Relaxed structures: Zn2In3

In Zn2In3, one In atom in 18 (10-fold site) was replaced by Al, Cd or Hg. All runs used one cell of 30 atoms, in which the atoms and the lattice relaxed.

Zn2In3 (P63/mmc), relaxed in r2SCAN:
{"group": "P6_3/mmc", "cell": {"a": 4.498, "c": 12.835}, "sites": [["In", "2b", 0, 0, 0.25], ["In", "4f", "1/3", "2/3", 0.0697], ["Zn", "4f", "1/3", "2/3", 0.6502]]}

Zn2In3 (P63/mmc), relaxed in PBEsol:
{"group": "P6_3/mmc", "cell": {"a": 4.475, "c": 12.736}, "sites": [["In", "2b", 0, 0, 0.25], ["In", "4f", "1/3", "2/3", 0.5707], ["Zn", "4f", "1/3", "2/3", 0.15]]}

Zn2In3 (P63/mmc), relaxed in HSE06:
{"group": "P6_3/mmc", "cell": {"a": 4.546, "c": 12.968}, "sites": [["In", "2b", 0, 0, 0.25], ["In", "4f", "1/3", "2/3", 0.5695], ["Zn", "4f", "1/3", "2/3", 0.1498]]}

Al substituting for In (10-fold site) in Zn2In3 (P63/mmc), 1 in 18, relaxed in r2SCAN:
{"group": "P31m", "cell": {"a": 7.756, "c": 12.783}, "sites": [["Al", "1a", 0, 0, 0.437], ["In", "1a", 0, 0, 0.0693], ["In", "2b", "1/3", "2/3", 0.0703], ["In", "2b", "1/3", "2/3", 0.4277], ["In", "3c", 0, 0.3333, 0.7488], ["In", "3c", 0, 0.3378, 0.253], ["In", "3c", 0, 0.6677, 0.9304], ["In", "3c", 0, 0.6707, 0.5673], ["Zn", "1a", 0, 0, 0.6464], ["Zn", "1a", 0, 0, 0.8473], ["Zn", "2b", "1/3", "2/3", 0.6481], ["Zn", "2b", "1/3", "2/3", 0.8494], ["Zn", "3c", 0, 0.6679, 0.1514], ["Zn", "3c", 0, 0.6846, 0.3521]]}

Al substituting for In (10-fold site) in Zn2In3 (P63/mmc), 1 in 18, relaxed in PBEsol:
{"group": "P31m", "cell": {"a": 7.717, "c": 12.688}, "sites": [["Al", "1a", 0, 0, 0.5645], ["In", "1a", 0, 0, 0.9296], ["In", "2b", "1/3", "2/3", 0.5733], ["In", "2b", "1/3", "2/3", 0.9288], ["In", "3c", 0, 0.3296, 0.4316], ["In", "3c", 0, 0.3325, 0.0704], ["In", "3c", 0, 0.6621, 0.7471], ["In", "3c", 0, 0.6666, 0.2513], ["Zn", "1a", 0, 0, 0.1523], ["Zn", "1a", 0, 0, 0.3536], ["Zn", "2b", "1/3", "2/3", 0.1505], ["Zn", "2b", "1/3", "2/3", 0.3521], ["Zn", "3c", 0, 0.3159, 0.6478], ["Zn", "3c", 0, 0.3321, 0.8487]]}

Al substituting for In (10-fold site) in Zn2In3 (P63/mmc), 1 in 18, relaxed in HSE06:
{"group": "P31m", "cell": {"a": 7.84, "c": 12.911}, "sites": [["Al", "1a", 0, 0, 0.5613], ["In", "1a", 0, 0, 0.931], ["In", "2b", "1/3", "2/3", 0.5726], ["In", "2b", "1/3", "2/3", 0.9299], ["In", "3c", 0, 0.329, 0.4328], ["In", "3c", 0, 0.3325, 0.0693], ["In", "3c", 0, 0.6608, 0.7474], ["In", "3c", 0, 0.6667, 0.2512], ["Zn", "1a", 0, 0, 0.1517], ["Zn", "1a", 0, 0, 0.3528], ["Zn", "2b", "1/3", "2/3", 0.1503], ["Zn", "2b", "1/3", "2/3", 0.3527], ["Zn", "3c", 0, 0.3137, 0.6476], ["Zn", "3c", 0, 0.3317, 0.849]]}

Cd substituting for In (10-fold site) in Zn2In3 (P63/mmc), 1 in 18, relaxed in r2SCAN:
{"group": "P31m", "cell": {"a": 7.762, "c": 12.853}, "sites": [["Cd", "1a", 0, 0, 0.5695], ["In", "1a", 0, 0, 0.9305], ["In", "2b", "1/3", "2/3", 0.5693], ["In", "2b", "1/3", "2/3", 0.9302], ["In", "3c", 0, 0.33, 0.432], ["In", "3c", 0, 0.3337, 0.0695], ["In", "3c", 0, 0.666, 0.2512], ["In", "3c", 0, 0.6689, 0.7469], ["Zn", "1a", 0, 0, 0.1506], ["Zn", "1a", 0, 0, 0.3503], ["Zn", "2b", "1/3", "2/3", 0.1508], ["Zn", "2b", "1/3", "2/3", 0.3504], ["Zn", "3c", 0, 0.3337, 0.6503], ["Zn", "3c", 0, 0.3337, 0.8493]]}

Cd substituting for In (10-fold site) in Zn2In3 (P63/mmc), 1 in 18, relaxed in PBEsol:
{"group": "P31m", "cell": {"a": 7.724, "c": 12.748}, "sites": [["Cd", "1a", 0, 0, 0.5693], ["In", "1a", 0, 0, 0.9297], ["In", "2b", "1/3", "2/3", 0.5707], ["In", "2b", "1/3", "2/3", 0.9291], ["In", "3c", 0, 0.3302, 0.4311], ["In", "3c", 0, 0.3336, 0.0705], ["In", "3c", 0, 0.6661, 0.2511], ["In", "3c", 0, 0.6684, 0.7471], ["Zn", "1a", 0, 0, 0.1505], ["Zn", "1a", 0, 0, 0.3503], ["Zn", "2b", "1/3", "2/3", 0.1506], ["Zn", "2b", "1/3", "2/3", 0.3509], ["Zn", "3c", 0, 0.332, 0.6499], ["Zn", "3c", 0, 0.3333, 0.8496]]}

Cd substituting for In (10-fold site) in Zn2In3 (P63/mmc), 1 in 18, relaxed in HSE06:
{"group": "P31m", "cell": {"a": 7.851, "c": 12.975}, "sites": [["Cd", "1a", 0, 0, 0.5694], ["In", "1a", 0, 0, 0.9308], ["In", "2b", "1/3", "2/3", 0.5692], ["In", "2b", "1/3", "2/3", 0.9302], ["In", "3c", 0, 0.3302, 0.4318], ["In", "3c", 0, 0.3339, 0.0695], ["In", "3c", 0, 0.6661, 0.2511], ["In", "3c", 0, 0.669, 0.7471], ["Zn", "1a", 0, 0, 0.15], ["Zn", "1a", 0, 0, 0.3508], ["Zn", "2b", "1/3", "2/3", 0.1503], ["Zn", "2b", "1/3", "2/3", 0.351], ["Zn", "3c", 0, 0.3334, 0.8499], ["Zn", "3c", 0, 0.3343, 0.6498]]}

Hg substituting for In (10-fold site) in Zn2In3 (P63/mmc), 1 in 18, relaxed in r2SCAN:
{"group": "P31m", "cell": {"a": 7.768, "c": 12.861}, "sites": [["Hg", "1a", 0, 0, 0.4313], ["In", "1a", 0, 0, 0.07], ["In", "2b", "1/3", "2/3", 0.0698], ["In", "2b", "1/3", "2/3", 0.4305], ["In", "3c", 0, 0.3326, 0.2505], ["In", "3c", 0, 0.3333, 0.7489], ["In", "3c", 0, 0.6663, 0.9306], ["In", "3c", 0, 0.6694, 0.5688], ["Zn", "1a", 0, 0, 0.6511], ["Zn", "1a", 0, 0, 0.8506], ["Zn", "2b", "1/3", "2/3", 0.65], ["Zn", "2b", "1/3", "2/3", 0.8492], ["Zn", "3c", 0, 0.6666, 0.1507], ["Zn", "3c", 0, 0.669, 0.3499]]}

Hg substituting for In (10-fold site) in Zn2In3 (P63/mmc), 1 in 18, relaxed in PBEsol:
{"group": "P31m", "cell": {"a": 7.732, "c": 12.749}, "sites": [["Hg", "1a", 0, 0, 0.5685], ["In", "1a", 0, 0, 0.929], ["In", "2b", "1/3", "2/3", 0.5711], ["In", "2b", "1/3", "2/3", 0.9292], ["In", "3c", 0, 0.3309, 0.4304], ["In", "3c", 0, 0.3335, 0.0705], ["In", "3c", 0, 0.6666, 0.251], ["In", "3c", 0, 0.6671, 0.749], ["Zn", "1a", 0, 0, 0.1493], ["Zn", "1a", 0, 0, 0.3494], ["Zn", "2b", "1/3", "2/3", 0.1506], ["Zn", "2b", "1/3", "2/3", 0.3507], ["Zn", "3c", 0, 0.3294, 0.6496], ["Zn", "3c", 0, 0.3333, 0.8496]]}

Hg substituting for In (10-fold site) in Zn2In3 (P63/mmc), 1 in 18, relaxed in HSE06:
{"group": "P31m", "cell": {"a": 7.856, "c": 12.983}, "sites": [["Hg", "1a", 0, 0, 0.4322], ["In", "1a", 0, 0, 0.0696], ["In", "2b", "1/3", "2/3", 0.0697], ["In", "2b", "1/3", "2/3", 0.4303], ["In", "3c", 0, 0.3329, 0.2505], ["In", "3c", 0, 0.3333, 0.7489], ["In", "3c", 0, 0.6663, 0.9307], ["In", "3c", 0, 0.6686, 0.5689], ["Zn", "1a", 0, 0, 0.6502], ["Zn", "1a", 0, 0, 0.851], ["Zn", "2b", "1/3", "2/3", 0.6494], ["Zn", "2b", "1/3", "2/3", 0.8498], ["Zn", "3c", 0, 0.667, 0.15], ["Zn", "3c", 0, 0.6699, 0.3506]]}
